Relaxed point defects in Lu2Si2O7 (C2/m)

Each is one defect in a periodic cell, named by the atoms that it adds and removes. Nearby atoms may have rearranged, and its site needn't be the most stable one. Unless it was free, the lattice is the bulk crystal's, which may come from another functional.

Si in place of one O atom (Lu12O41Si13, charge +2), loosely relaxed in r2SCAN:
66
Lattice="1.9682 0 -9.2475 0.9841 -8.8304 -4.6237 -10.1368 -4.4152 0.0133" pbc="T T T"
O -2.355 -10.076 -12.887
O 0.179 -8.769 -12.561
Si -2.665 -8.756 -11.985
Si -5.296 -11.411 -11.787
O -4.256 -8.549 -11.685
Si -5.803 -8.697 -11.269
Si 0.743 -8.954 -11.065
O -5.923 -10.284 -10.584
O 1.554 -4.522 -10.565
O -1.939 -8.831 -10.545
O 0.577 -7.6 -10.185
O -6.157 -7.544 -10.205
O -2.81 -5.737 -10.192
Lu 1.952 -2.787 -9.274
Lu -1.48 -7.172 -9.204
Lu 1.835 -6.161 -9.167
Lu -4.819 -6.05 -9.222
Lu -1.339 -1.641 -9.234
Lu -4.737 -11.53 -8.905
O -0.034 -3.104 -8.262
O -6.778 -11.87 -8.212
O -3.4 -10.118 -8.158
O -3.496 -7.457 -8.175
O -0.094 -5.761 -8.209
O -6.874 -5.733 -8.228
O -4.312 -4.301 -7.97
O -7.61 -8.878 -7.94
O -0.962 -8.857 -7.914
Si -7.479 -4.512 -7.358
Si -3.711 -8.789 -7.269
Si -0.388 -4.4 -7.346
O 1.45 -8.803 -7.043
O -1.947 -4.373 -6.885
O -5.264 -8.993 -6.809
Si -6.86 -8.865 -6.504
Si -0.099 -8.83 -6.547
Si -3.534 -4.366 -6.538
O 1.365 -0.561 -6.526
O -6.371 -4.032 -6.115
O 0.471 -4.393 -5.968
O -2.86 -8.773 -5.901
O -0.373 -7.476 -5.677
O -3.877 -5.725 -5.699
O -0.677 -1.49 -5.687
O -7.2 -10.218 -5.641
O -7.118 -7.502 -5.65
O -3.907 -3.067 -5.602
Lu -5.581 -11.433 -4.787
Lu 0.952 -6.069 -4.713
Lu 0.961 -2.629 -4.725
Lu -2.368 -7.064 -4.645
Lu -5.736 -6.178 -4.576
Lu -2.461 -1.753 -4.552
O -4.283 -7.403 -3.588
O -0.943 -5.752 -3.639
O -7.744 -5.719 -3.623
O -0.996 -3.071 -3.546
O -8.642 -8.759 -3.369
O -5.221 -4.477 -3.265
Si -8.087 -4.402 -2.723
Si -1.244 -4.447 -2.717
O -2.816 -4.555 -2.296
Si -4.371 -4.471 -1.87
O -7.311 -4.364 -1.298
O -4.622 -3.057 -1.086
O -1.327 -1.323 -1.001

Si in place of one O atom (Lu12O41Si13, charge +4), loosely relaxed in r2SCAN:
66
Lattice="1.9682 0 -9.2475 0.9841 -8.8304 -4.6237 -10.1368 -4.4152 0.0133" pbc="T T T"
Si 1.897 -8.837 -13.177
O -5.679 -11.855 -12.931
O -2.396 -10.19 -12.883
O 0.244 -8.838 -12.598
Si -2.732 -8.853 -12.024
O -4.185 -8.877 -11.353
Si -5.823 -8.88 -11.131
Si 0.051 -8.842 -10.93
O -1.633 -8.833 -10.723
O 1.452 -4.466 -10.522
O -6.196 -10.218 -10.298
O -6.149 -7.543 -10.271
O -2.736 -5.788 -10.309
O 0.483 -7.475 -10.246
Lu -4.731 -6.23 -9.399
Lu -1.516 -1.851 -9.314
Lu -4.818 -11.526 -9.233
Lu -8.153 -10.587 -9.228
Lu -8.055 -7.241 -9.193
Lu -1.433 -6.992 -9.081
O -6.608 -5.815 -8.265
O -0.029 -3.073 -8.261
O -6.748 -11.889 -8.174
O -3.426 -10.155 -8.171
O -3.385 -7.482 -8.182
O 0.014 -5.789 -8.1
O -7.616 -8.884 -7.945
O -0.933 -8.833 -7.865
O -4.564 -4.367 -7.857
Si -6.309 -4.402 -7.541
Si -3.7 -8.811 -7.278
Si -0.37 -4.384 -7.349
O -2.025 -4.431 -7.22
O -8.642 -13.221 -6.937
O -5.248 -8.782 -6.797
Si -0.038 -8.825 -6.553
Si -3.503 -4.367 -6.558
Si -6.85 -8.784 -6.53
O -2.825 -8.824 -5.89
O -6.403 -4.384 -5.947
O 0.304 -4.368 -5.884
O -7.199 -10.112 -5.662
O -7.251 -7.449 -5.7
O -3.83 -5.708 -5.706
O -3.758 -3.046 -5.66
O -0.533 -1.387 -5.625
O -0.318 -7.669 -5.343
Lu -5.781 -11.452 -4.832
Lu -2.541 -6.996 -4.656
Lu -5.865 -6.117 -4.676
Lu -9.084 -10.402 -4.572
Lu 0.963 -2.668 -4.619
Lu -2.453 -1.841 -4.432
O -4.411 -7.505 -3.632
O -7.777 -5.753 -3.598
O -1.035 -5.75 -3.621
O -0.959 -3.031 -3.464
O -5.283 -4.458 -3.363
O -8.53 -8.783 -3.317
Si -8.031 -4.418 -2.717
Si -1.299 -4.435 -2.685
O -2.893 -4.345 -2.376
Si -4.46 -4.46 -1.98
O -7.238 -4.447 -1.309
O -4.797 -3.13 -1.087
O -1.288 -1.168 -0.736

Si in place of one O atom (Lu12O41Si13, charge +6), loosely relaxed in r2SCAN:
66
Lattice="1.9682 0 -9.2475 0.9841 -8.8304 -4.6237 -10.1368 -4.4152 0.0133" pbc="T T T"
Si 2.288 -8.816 -13.374
O -2.357 -10.191 -12.92
O -6.676 -12.079 -12.717
O 0.817 -8.839 -12.543
Si -2.64 -8.845 -12.046
O -4.097 -8.768 -11.353
Si -5.75 -8.87 -11.101
Si 0.267 -8.831 -10.954
O -1.448 -8.854 -10.842
O 1.53 -4.629 -10.56
O -6.084 -10.233 -10.286
O -2.752 -5.794 -10.32
O -6.121 -7.557 -10.176
O 0.575 -7.459 -10.221
Lu -4.66 -6.229 -9.446
Lu -1.457 -1.814 -9.365
Lu -8.155 -7.422 -9.263
Lu -8.081 -10.665 -9.153
Lu -4.75 -11.501 -9.144
Lu -1.392 -7.036 -9.137
O -0.092 -3.134 -8.371
O -3.319 -10.168 -8.174
O -3.408 -7.487 -8.185
O -7.605 -5.517 -8.121
O -6.613 -11.859 -8.032
O -0.048 -5.807 -8.045
O -7.58 -8.921 -7.897
O -0.964 -8.85 -7.916
O -4.984 -4.332 -7.825
O -2.211 -4.403 -7.383
Si -0.515 -4.373 -7.399
Si -3.65 -8.838 -7.286
O 1.488 -8.788 -7.251
Si -6.651 -4.367 -7.349
O -5.191 -8.96 -6.739
Si 0.015 -8.831 -6.673
Si -3.649 -4.352 -6.611
Si -6.8 -8.827 -6.486
O -2.736 -8.808 -5.911
O 0.125 -4.221 -5.918
O -3.894 -5.722 -5.789
O -6.556 -4.405 -5.786
O -7.17 -7.464 -5.684
O -3.818 -3.026 -5.721
O -7.22 -10.128 -5.57
O -0.4 -1.368 -5.596
O -0.125 -7.684 -5.421
Lu -5.711 -11.433 -4.894
Lu -2.493 -6.971 -4.762
Lu 0.917 -5.8 -4.696
Lu -5.799 -6.157 -4.585
Lu -9.102 -7.024 -4.546
Lu -2.373 -1.86 -4.52
O -4.273 -7.511 -3.665
O -1.096 -5.699 -3.708
O -7.653 -5.793 -3.464
O -0.918 -3.012 -3.404
O -8.476 -8.778 -3.288
O -5.192 -4.467 -3.347
Si -8.004 -4.42 -2.684
Si -1.276 -4.444 -2.682
O -2.825 -4.314 -2.226
Si -4.398 -4.453 -1.959
O -7.451 -4.443 -1.152
O -4.8 -3.116 -1.092
O -1.088 -1.143 -0.794

Si in place of one O atom (Lu12O41Si13, charge -2), loosely relaxed in r2SCAN:
66
Lattice="1.9682 0 -9.2475 0.9841 -8.8304 -4.6237 -10.1368 -4.4152 0.0133" pbc="T T T"
O -2.492 -10.167 -12.856
O -5.408 -11.824 -12.766
Si 2.189 -8.846 -12.561
O -0.592 -8.781 -12.298
Si -2.593 -8.785 -11.961
O -4.261 -8.706 -11.609
Si -5.824 -8.785 -11.197
Si 0.615 -8.818 -11.107
O 1.429 -4.348 -10.558
O -2.099 -8.828 -10.395
O -6.127 -10.102 -10.262
O -6.19 -7.439 -10.335
O -2.669 -5.715 -10.295
O 0.451 -7.479 -10.165
Lu -4.688 -6.149 -9.375
Lu -4.805 -11.539 -9.287
Lu 1.948 -6.065 -9.326
Lu -8.154 -6.972 -9.152
Lu -1.351 -1.653 -9.157
Lu -1.453 -7.132 -9.135
O -6.837 -11.904 -8.28
O -3.456 -10.208 -8.17
O -3.476 -7.523 -8.176
O -6.384 -5.86 -8.161
O 0.008 -5.772 -8.238
O -0.07 -3.153 -8.231
O -0.943 -8.862 -7.979
O -7.646 -8.799 -7.958
O -4.11 -4.436 -8.019
Si -6.843 -4.431 -7.43
Si -3.741 -8.865 -7.288
Si -0.3 -4.473 -7.315
O 1.451 -8.812 -6.887
O -5.3 -8.951 -6.849
O -1.851 -4.501 -6.831
Si -0.16 -8.836 -6.567
Si -6.897 -8.882 -6.521
Si -3.453 -4.449 -6.545
O -2.915 -8.83 -5.893
O -0.526 -7.389 -5.89
O 0.538 -4.485 -5.934
O -6.212 -4.422 -5.922
O -7.207 -10.25 -5.695
O -3.776 -3.107 -5.664
O -7.149 -7.541 -5.627
O -3.785 -5.777 -5.646
O -0.553 -1.352 -5.578
Lu -5.671 -11.52 -4.722
Lu 0.958 -2.749 -4.695
Lu -2.386 -7.111 -4.594
Lu -5.809 -6.119 -4.626
Lu -2.462 -1.738 -4.558
Lu -9.136 -10.712 -4.52
O -7.838 -5.734 -3.653
O -4.441 -7.392 -3.594
O -1.017 -5.7 -3.631
O -0.957 -3.054 -3.643
O -8.642 -8.868 -3.333
O -5.296 -4.389 -3.301
Si -8.115 -4.403 -2.747
Si -1.277 -4.365 -2.747
O -2.878 -4.34 -2.48
Si -4.401 -4.375 -1.945
O -7.24 -4.417 -1.382
O -1.487 -1.454 -1.254
O -4.627 -3.049 -1.026

Si in place of one O atom (Lu12O41Si13, charge -4), loosely relaxed in r2SCAN:
66
Lattice="1.9682 0 -9.2475 0.9841 -8.8304 -4.6237 -10.1368 -4.4152 0.0133" pbc="T T T"
Lu -3.82 -11.416 -13.546
O -1.996 -10.421 -12.678
O 0.409 -8.912 -12.664
Si -2.868 -9.111 -12.013
Si -6.218 -11.548 -11.906
O -4.42 -7.444 -11.327
Si 0.955 -9.059 -11.163
Si -5.824 -8.314 -11.173
O 1.407 -4.376 -10.58
O -2.088 -8.923 -10.522
O -6.607 -7.069 -10.417
O 0.742 -7.678 -10.309
O -2.558 -5.598 -10.225
O -5.834 -9.505 -10.043
Lu -4.808 -11.629 -9.506
Lu -7.954 -10.514 -9.513
Lu -1.397 -7.227 -9.355
Lu -4.815 -6.125 -9.428
Lu 1.915 -2.68 -9.112
O -0.172 -3.216 -8.392
O -6.675 -11.802 -8.267
O -3.478 -10.223 -8.252
O -3.436 -7.524 -8.306
O 0.063 -5.857 -8.342
O -6.641 -6.024 -8.053
O -7.665 -8.869 -7.919
O -0.896 -8.845 -7.949
O -4.276 -4.52 -7.929
Si -0.361 -4.543 -7.473
Si -3.746 -8.854 -7.407
O 1.479 -8.498 -6.997
Si -7.097 -4.86 -6.983
O -1.903 -4.751 -7.006
O -5.276 -8.876 -6.884
Si -0.059 -8.725 -6.56
Si -6.851 -8.885 -6.507
O -8.666 -5.418 -6.54
Si -3.469 -4.64 -6.528
O 0.437 -4.289 -6.077
O -2.865 -8.842 -6.032
O -7.198 -10.234 -5.651
O -0.436 -7.382 -5.708
O -0.703 -1.448 -5.71
O -3.755 -5.938 -5.602
O -6.184 -4.916 -5.641
O -3.689 -3.295 -5.618
O -7.11 -7.592 -5.549
Lu 0.99 -2.559 -4.787
Lu 0.894 -5.925 -4.705
Lu -2.366 -7.205 -4.594
Lu -2.508 -1.77 -4.603
Lu -5.81 -6.399 -4.144
O -1.204 -5.568 -3.662
O -4.185 -7.743 -3.563
O -7.918 -5.611 -3.581
O -0.916 -2.947 -3.611
O -8.565 -8.603 -3.346
O -5.251 -4.452 -3.268
Si -8.062 -4.252 -2.701
Si -1.339 -4.238 -2.737
O -2.896 -3.922 -2.32
Si -4.456 -4.253 -1.888
O -7.304 -4.29 -1.265
O -4.897 -2.956 -1.036
O -1.247 -1.233 -1.034
Lu -3.338 -1.73 -0.144

Si in place of one O atom (Lu12O41Si13, charge +3, atomic moments summing to 0.5 μB), loosely relaxed in r2SCAN:
66
Lattice="1.9682 0 -9.2475 0.9841 -8.8304 -4.6237 -10.1368 -4.4152 0.0133" pbc="T T T"
O -5.612 -11.871 -12.946
O -2.42 -10.15 -12.881
Si 1.991 -8.714 -12.886
O 0.229 -8.819 -12.522
Si -2.739 -8.832 -11.997
O -4.198 -8.78 -11.325
Si -5.845 -8.843 -11.131
Si 0.013 -8.804 -10.872
O -1.666 -8.836 -10.677
O 1.443 -4.439 -10.548
O -6.175 -10.179 -10.277
O -6.222 -7.493 -10.316
O -2.723 -5.754 -10.309
O 0.415 -7.409 -10.221
Lu -4.749 -6.229 -9.458
Lu 1.969 -6.116 -9.257
Lu -1.429 -1.796 -9.335
Lu -4.825 -11.519 -9.226
Lu -8.152 -7.086 -9.211
Lu -1.448 -6.946 -9.024
O -6.804 -11.91 -8.209
O -3.429 -10.149 -8.171
O -3.45 -7.475 -8.2
O -6.53 -5.823 -8.24
O -0.061 -3.067 -8.215
O 0.048 -5.773 -8.09
O -7.649 -8.801 -7.978
O -0.926 -8.741 -7.891
O -4.499 -4.352 -7.853
Si -6.214 -4.404 -7.543
Si -3.731 -8.804 -7.29
Si -0.348 -4.39 -7.321
O -1.994 -4.514 -7.166
O -5.28 -8.879 -6.816
Si -6.885 -8.788 -6.56
Si -0.081 -8.997 -6.547
Si -3.473 -4.372 -6.524
O -6.341 -4.373 -5.951
O -2.868 -8.778 -5.903
O 0.348 -4.393 -5.871
O -7.244 -10.134 -5.712
O -7.212 -7.458 -5.688
O -3.818 -5.711 -5.672
O -3.719 -3.041 -5.636
O -0.508 -1.323 -5.55
O -0.286 -7.891 -5.261
Lu -5.752 -11.409 -4.865
Lu -5.842 -6.111 -4.661
Lu -9.1 -10.476 -4.562
Lu -2.518 -7.032 -4.636
Lu 0.981 -2.68 -4.628
Lu -2.434 -1.82 -4.366
O -4.395 -7.48 -3.598
O -7.754 -5.762 -3.597
O -1.039 -5.765 -3.639
O -0.931 -3.108 -3.589
O -8.513 -8.826 -3.339
O -5.293 -4.431 -3.35
Si -8.067 -4.43 -2.721
Si -1.293 -4.436 -2.716
O -2.892 -4.328 -2.437
O -9.641 -4.509 -2.275
Si -4.442 -4.429 -1.98
O -7.232 -4.413 -1.33
O -1.503 -1.579 -1.26
O -4.752 -3.1 -1.075

Si in place of one O atom (Lu12O41Si13, charge +1, atomic moments summing to 0.5 μB), loosely relaxed in r2SCAN:
66
Lattice="1.9682 0 -9.2475 0.9841 -8.8304 -4.6237 -10.1368 -4.4152 0.0133" pbc="T T T"
O -2.388 -10.081 -12.862
O 0.168 -8.773 -12.572
Si -2.684 -8.749 -11.973
Si -5.662 -11.333 -11.858
O -4.272 -8.48 -11.7
Si -5.818 -8.653 -11.256
Si 0.793 -8.977 -11.102
O 1.535 -4.496 -10.573
O -1.965 -8.824 -10.531
O -5.924 -10.16 -10.444
O 0.648 -7.625 -10.208
O -6.179 -7.468 -10.227
O -2.768 -5.742 -10.205
Lu 1.95 -2.783 -9.258
Lu -1.428 -7.171 -9.211
Lu 1.921 -6.157 -9.218
Lu -4.79 -6.076 -9.21
Lu -1.367 -1.65 -9.237
Lu -4.719 -11.548 -9.01
O -0.074 -3.13 -8.274
O -6.749 -11.864 -8.198
O -3.405 -10.14 -8.161
O -3.439 -7.474 -8.192
O -0.024 -5.781 -8.23
O -6.773 -5.909 -8.123
O -4.268 -4.35 -7.955
O -7.623 -8.876 -7.942
O -0.934 -8.853 -7.907
Si -7.429 -4.594 -7.437
Si -3.707 -8.799 -7.288
Si -0.361 -4.439 -7.349
O 1.47 -8.797 -7.01
O -5.267 -8.917 -6.851
O -1.918 -4.508 -6.872
O 1.378 -0.672 -6.63
Si -6.857 -8.862 -6.512
Si -0.084 -8.817 -6.53
Si -3.509 -4.415 -6.528
O -6.468 -3.966 -6.131
O 0.493 -4.382 -5.973
O -2.868 -8.79 -5.911
O -7.188 -10.22 -5.662
O -0.379 -7.457 -5.682
O -3.905 -5.761 -5.686
O -0.684 -1.481 -5.701
O -7.119 -7.523 -5.621
O -3.82 -3.119 -5.581
Lu -5.669 -11.469 -4.682
Lu -2.358 -7.07 -4.664
Lu 0.972 -6.07 -4.663
Lu 0.965 -2.615 -4.747
Lu -2.453 -1.74 -4.55
Lu -5.749 -6.205 -4.547
O -0.995 -5.702 -3.663
O -4.264 -7.41 -3.58
O -7.751 -5.7 -3.636
O -0.989 -3.028 -3.545
O -8.677 -8.674 -3.346
O -5.231 -4.475 -3.266
Si -8.068 -4.392 -2.712
Si -1.262 -4.404 -2.725
O -2.833 -4.45 -2.289
Si -4.394 -4.44 -1.863
O -7.292 -4.392 -1.287
O -4.684 -3.056 -1.043
O -1.324 -1.306 -0.976

Si in place of one O atom (Lu12O41Si13, charge +5, atomic moments summing to 0.5 μB), loosely relaxed in r2SCAN:
66
Lattice="1.9682 0 -9.2475 0.9841 -8.8304 -4.6237 -10.1368 -4.4152 0.0133" pbc="T T T"
Si 2.078 -8.859 -13.294
O -6.598 -12.402 -12.873
O -2.315 -10.175 -12.912
O 0.499 -8.732 -12.582
Si -2.681 -8.844 -12.05
O -4.158 -8.877 -11.418
Si -5.802 -8.904 -11.156
Si 0.138 -8.804 -10.941
O -1.56 -8.815 -10.776
O 1.502 -4.507 -10.503
O -6.153 -10.262 -10.343
O -6.136 -7.581 -10.275
O -2.757 -5.756 -10.294
O 0.514 -7.446 -10.211
Lu -4.753 -6.254 -9.418
Lu -1.439 -1.812 -9.356
Lu -4.774 -11.506 -9.209
Lu -8.126 -10.614 -9.185
Lu -8.05 -7.304 -9.142
Lu -1.447 -6.996 -9.106
O -0.044 -3.094 -8.319
O -3.371 -10.161 -8.168
O -3.437 -7.501 -8.185
O -6.64 -11.828 -8.102
O -6.532 -6.001 -8.128
O -0.04 -5.79 -8.063
O -7.595 -8.936 -7.871
O -0.947 -8.816 -7.899
O -4.803 -4.132 -7.828
Si -6.448 -4.553 -7.452
Si -0.465 -4.361 -7.388
Si -3.688 -8.836 -7.268
O -2.141 -4.366 -7.341
O 1.498 -8.63 -7.093
O -5.218 -8.972 -6.696
Si -0.004 -8.785 -6.629
Si -3.588 -4.295 -6.6
Si -6.827 -8.849 -6.456
O -2.773 -8.796 -5.901
O -6.493 -4.402 -5.878
O 0.179 -4.289 -5.902
O -3.878 -5.678 -5.798
O -3.761 -3.007 -5.654
O -7.232 -10.168 -5.558
O -7.209 -7.509 -5.626
O -0.469 -1.355 -5.631
O -0.28 -7.688 -5.351
Lu -5.66 -11.424 -4.904
Lu -2.529 -6.953 -4.712
Lu 0.921 -5.889 -4.678
Lu -9.15 -7.045 -4.577
Lu -5.846 -6.122 -4.629
Lu -2.401 -1.83 -4.457
O -4.351 -7.491 -3.654
O -1.067 -5.709 -3.637
O -7.755 -5.726 -3.544
O -5.234 -4.46 -3.354
O -0.923 -3.004 -3.426
O -8.537 -8.811 -3.331
Si -8.01 -4.365 -2.702
Si -1.267 -4.414 -2.654
O -2.848 -4.304 -2.298
Si -4.418 -4.448 -1.972
O -7.333 -4.42 -1.227
O -4.762 -3.087 -1.116
O -1.133 -1.16 -0.825

Si in place of one O atom (Lu12O41Si13, charge -1, atomic moments summing to 0.4 μB), loosely relaxed in r2SCAN:
66
Lattice="1.9682 0 -9.2475 0.9841 -8.8304 -4.6237 -10.1368 -4.4152 0.0133" pbc="T T T"
O -2.448 -10.166 -12.86
O -5.467 -11.802 -12.845
O -0.503 -8.733 -12.364
Si -2.622 -8.796 -11.967
O -4.262 -8.788 -11.584
Si -5.83 -8.806 -11.195
Si 0.559 -8.788 -11.076
O 1.427 -4.378 -10.565
O -2.038 -8.816 -10.432
O -6.166 -10.124 -10.279
O -6.175 -7.454 -10.338
O -2.697 -5.704 -10.297
O 0.445 -7.426 -10.192
Lu -4.694 -6.137 -9.382
Lu -4.807 -11.513 -9.274
Lu 1.944 -6.078 -9.29
Lu -1.462 -7.096 -9.159
Lu -8.145 -7.032 -9.215
Lu -1.342 -1.663 -9.182
O -6.836 -11.9 -8.269
O -0.087 -3.189 -8.259
O -3.465 -10.165 -8.171
O -3.454 -7.486 -8.183
O -6.4 -5.842 -8.183
O 0.01 -5.824 -8.161
O -7.653 -8.795 -7.964
O -4.165 -4.388 -8.007
O -0.935 -8.798 -7.941
Si 1.245 -0.313 -7.777
Si -6.768 -4.395 -7.459
Si -3.74 -8.819 -7.291
Si -0.32 -4.48 -7.311
O -5.298 -8.866 -6.854
O -1.876 -4.522 -6.847
Si -0.139 -8.873 -6.543
Si -6.891 -8.831 -6.535
Si -3.472 -4.414 -6.546
O -2.91 -8.802 -5.898
O 0.515 -4.473 -5.924
O -6.193 -4.372 -5.943
O -7.186 -10.2 -5.703
O -3.82 -5.748 -5.66
O -3.767 -3.077 -5.65
O -7.188 -7.499 -5.647
O -0.451 -7.547 -5.633
O -0.578 -1.322 -5.553
Lu -5.652 -11.493 -4.748
Lu 0.94 -2.721 -4.682
Lu -9.093 -10.63 -4.57
Lu -2.452 -7.064 -4.609
Lu -5.827 -6.097 -4.647
Lu -2.47 -1.724 -4.517
O -7.832 -5.729 -3.652
O -0.984 -3.114 -3.663
O -4.482 -7.409 -3.605
O -0.959 -5.79 -3.598
O -8.635 -8.844 -3.342
O -5.301 -4.38 -3.317
Si -1.275 -4.427 -2.756
Si -8.105 -4.402 -2.744
O -2.878 -4.441 -2.505
O 0.479 -0.008 -2.251
Si -4.401 -4.385 -1.967
O -7.23 -4.399 -1.381
O -1.483 -1.493 -1.266
O -4.612 -3.043 -1.063

Si in place of one O atom (Lu12O41Si13, charge -3, atomic moments summing to 0.4 μB), loosely relaxed in r2SCAN:
66
Lattice="1.9682 0 -9.2475 0.9841 -8.8304 -4.6237 -10.1368 -4.4152 0.0133" pbc="T T T"
O -5.413 -11.815 -12.759
O -2.494 -10.179 -12.838
Si 2.119 -8.837 -12.705
O -0.639 -8.793 -12.225
Si -2.559 -8.793 -11.931
O -4.247 -8.735 -11.6
Si -5.811 -8.792 -11.204
Si 0.64 -8.824 -11.084
O 1.446 -4.359 -10.555
O -6.127 -10.103 -10.264
O -2.128 -8.828 -10.337
O -6.176 -7.44 -10.346
O -2.675 -5.724 -10.277
O 0.436 -7.471 -10.148
Lu -4.699 -6.135 -9.366
Lu -4.789 -11.547 -9.317
Lu 1.951 -6.072 -9.314
Lu -8.166 -6.932 -9.193
Lu -1.449 -7.145 -9.061
Lu -1.331 -1.638 -9.138
O -6.773 -11.891 -8.297
O -3.49 -10.206 -8.152
O -3.501 -7.517 -8.158
O 0.024 -5.744 -8.245
O -0.042 -3.135 -8.224
O -6.391 -5.867 -8.14
O -7.641 -8.791 -7.969
O -4.109 -4.426 -8.009
O -0.975 -8.861 -7.896
Si -6.903 -4.426 -7.469
Si -3.75 -8.86 -7.266
Si -0.282 -4.453 -7.315
O 1.429 -8.818 -7.176
O -1.838 -4.468 -6.856
O -5.309 -8.921 -6.826
Si -6.908 -8.872 -6.527
Si -0.087 -8.839 -6.481
Si -3.431 -4.44 -6.542
O -0.561 -7.319 -5.959
O -2.944 -8.831 -5.863
O 0.547 -4.467 -5.931
O -6.295 -4.422 -5.938
O -7.209 -10.248 -5.71
O -7.165 -7.535 -5.631
O -3.754 -5.769 -5.646
O -3.759 -3.108 -5.647
O -0.565 -1.365 -5.557
Lu -5.675 -11.517 -4.716
Lu -5.773 -6.126 -4.665
Lu 0.961 -2.74 -4.666
Lu -9.148 -10.74 -4.558
Lu -2.345 -7.15 -4.55
Lu -2.456 -1.717 -4.482
O -7.764 -5.751 -3.668
O -4.45 -7.4 -3.582
O -0.999 -5.707 -3.619
O -0.951 -3.077 -3.641
O -8.627 -8.874 -3.34
O -5.279 -4.401 -3.307
Si -8.094 -4.405 -2.8
Si -1.271 -4.378 -2.736
O -2.87 -4.363 -2.459
Si -4.399 -4.389 -1.936
O -7.29 -4.413 -1.388
O -1.533 -1.526 -1.315
O -4.636 -3.061 -1.025

Si in place of one Lu atom (Lu11O42Si13, charge +1), loosely relaxed in r2SCAN:
66
Lattice="1.9682 0 -9.2475 0.9841 -8.8304 -4.6237 -10.1368 -4.4152 0.0133" pbc="T T T"
O -6.234 -11.676 -12.936
O -2.379 -10.153 -12.88
O 0.051 -8.775 -12.516
Si -2.721 -8.817 -11.985
O -4.321 -8.886 -11.672
Si -5.885 -8.894 -11.244
Si 0.828 -8.822 -11.093
O 1.441 -4.419 -10.574
O -1.977 -8.813 -10.53
O -6.205 -7.496 -10.429
O -6.18 -10.168 -10.282
O -2.805 -5.777 -10.268
O 0.518 -7.478 -10.224
Lu -4.767 -11.516 -9.268
Lu -4.833 -6.073 -9.288
Lu 1.961 -6.128 -9.261
Lu -8.145 -7.129 -9.232
Lu -1.468 -7.128 -9.176
Lu -1.342 -1.681 -9.187
O -6.845 -5.563 -8.353
O -6.76 -11.893 -8.251
O -0.015 -5.766 -8.217
O -3.419 -10.175 -8.133
O -3.678 -7.544 -8.138
O 0.059 -3.086 -8.065
O -4.284 -4.285 -7.992
O -7.603 -8.858 -7.916
O -0.911 -8.696 -7.759
Si -7.235 -4.257 -7.42
Si -0.303 -4.481 -7.269
Si -3.806 -8.885 -7.208
O -1.891 -4.434 -6.945
O 1.423 -0.076 -6.819
O -5.34 -9.234 -6.606
Si -3.476 -4.346 -6.565
Si -6.961 -8.943 -6.437
Si 0.05 -8.691 -6.431
O -6.28 -4.275 -6.088
O -2.892 -8.751 -5.86
O 0.454 -4.628 -5.79
O -3.774 -5.706 -5.695
O -7.179 -7.542 -5.639
O -3.726 -3.025 -5.634
O -0.468 -1.332 -5.581
O -7.51 -10.241 -5.531
O 0.019 -7.271 -5.546
Lu -5.701 -11.47 -4.756
Lu -5.767 -6.07 -4.734
Lu -2.401 -7.058 -4.56
Si 0.981 -5.999 -4.621
Lu 0.967 -2.708 -4.632
Lu -2.419 -1.641 -4.51
O -7.72 -5.754 -3.672
O -0.672 -5.822 -3.693
O -4.408 -7.457 -3.618
O -1.023 -3.124 -3.606
O -8.651 -9.034 -3.457
O -5.238 -4.426 -3.351
Si -1.213 -4.519 -2.786
Si -8.023 -4.421 -2.774
O -2.817 -4.809 -2.538
O -9.593 -4.525 -2.397
Si -4.367 -4.509 -1.977
O -7.222 -4.359 -1.362
O -4.534 -3.14 -1.08
O -1.31 -1.166 -0.875
